Relaxed crystal structures

SrGdH4 (P4/mmm), relaxed in r2SCAN:
{"group": "P4/mmm", "cell": {"a": 3.886, "c": 5.63}, "sites": [["Sr", "1a", 0, 0, 0], ["Gd", "1d", 0.5, 0.5, 0.5], ["H", "4i", 0, 0.5, 0.2775]]}

NaTiH4 (P4/mmm), relaxed in r2SCAN:
{"group": "P4/mmm", "cell": {"a": 3.175, "c": 5.324}, "sites": [["Na", "1a", 0, 0, 0], ["Ti", "1d", 0.5, 0.5, 0.5], ["H", "4i", 0, 0.5, 0.2982]]}

NaBH4 (P42/nmc), relaxed in HSE06:
{"group": "P4_2/nmc", "origin": 1, "cell": {"a": 4.334, "c": 5.845}, "sites": [["Na", "2a", 0, 0, 0], ["B", "2b", 0, 0, 0.5], ["H", "8g", 0, 0.2307, 0.3803]]}

NaRhH4 (Cmcm), relaxed in r2SCAN:
{"group": "Cmcm", "cell": {"a": 3.225, "b": 12.788, "c": 5.213}, "sites": [["Na", "4c", 0, 0.3727, 0.25], ["Rh", "4c", 0, 0.092, 0.25], ["H", "4a", 0, 0, 0], ["H", "4c", 0, 0.6331, 0.25], ["H", "8f", 0, 0.1833, 0.047]]}

NaTiH4 (P-6), relaxed in r2SCAN:
{"group": "P-6", "cell": {"a": 5.315, "c": 5.988}, "sites": [["Na", "1a", 0, 0, 0], ["Na", "1b", 0, 0, 0.5], ["Na", "1c", "1/3", "2/3", 0], ["Ti", "1d", "1/3", "2/3", 0.5], ["Ti", "2i", "2/3", "1/3", 0.2501], ["H", "3j", 0.4391, 0.1273, 0], ["H", "3k", 0.4361, 0.0855, 0.5], ["H", "6l", 0.0548, 0.6747, 0.2786]]}

NaTiH4 (P4/nbm), relaxed in r2SCAN:
{"group": "P4/nbm", "origin": 1, "cell": {"a": 4.433, "c": 5.721}, "sites": [["Ti", "2a", 0, 0, 0], ["Na", "2b", 0, 0, 0.5], ["H", "8m", 0.1959, 0.6959, 0.1848]]}

NaVH4 (P4/mmm), no spin, relaxed in r2SCAN:
{"group": "P4/mmm", "cell": {"a": 2.945, "c": 5.384}, "sites": [["Na", "1a", 0, 0, 0], ["V", "1d", 0.5, 0.5, 0.5], ["H", "4i", 0, 0.5, 0.3057]]}

NaVH4 (P-6), relaxed in r2SCAN:
{"group": "P-6", "cell": {"a": 5.218, "c": 6.337}, "sites": [["Na", "1a", 0, 0, 0], ["Na", "2h", "1/3", "2/3", 0.261], ["V", "1b", 0, 0, 0.5], ["V", "2i", "2/3", "1/3", 0.1995], ["H", "3j", 0.4854, 0.0362, 0], ["H", "3k", 0.0553, 0.3401, 0.5], ["H", "6l", 0.2688, 0.2064, 0.3042]]}

NaVH4 (P4mm), relaxed in r2SCAN:
{"group": "P4mm", "cell": {"a": 3.135, "c": 10.244}, "sites": [["Na", "1a", 0, 0, 0], ["Na", "1b", 0.5, 0.5, 0.2896], ["V", "1a", 0, 0, 0.5224], ["V", "1b", 0.5, 0.5, 0.7333], ["H", "1a", 0, 0, 0.3524], ["H", "1b", 0.5, 0.5, 0.0808], ["H", "2c", 0.5, 0, 0.4473], ["H", "2c", 0.5, 0, 0.6308], ["H", "2c", 0.5, 0, 0.8251]]}

NaVH4 (P4/nmm), relaxed in r2SCAN:
{"group": "P4/nmm", "origin": 2, "cell": {"a": 3.132, "c": 10.496}, "sites": [["V", "2c", 0.25, 0.25, 0.0962], ["Na", "2c", 0.25, 0.25, 0.6766], ["H", "2a", 0.75, 0.25, 0], ["H", "4f", 0.75, 0.25, 0.1706], ["H", "2c", 0.25, 0.25, 0.2607]]}

NaVH4 (P21/m), relaxed in r2SCAN:
{"group": "P2_1/m", "cell": {"a": 5.005, "b": 2.959, "c": 6.464, "beta": 87.29}, "sites": [["V", "2e", 0.2347, 0.25, 0.1139], ["Na", "2e", 0.7518, 0.25, 0.393], ["H", "2e", 0.8694, 0.25, 0.0557], ["H", "2e", 0.5205, 0.25, 0.8786], ["H", "2e", 0.9205, 0.25, 0.7467], ["H", "2e", 0.3329, 0.25, 0.3656]]}
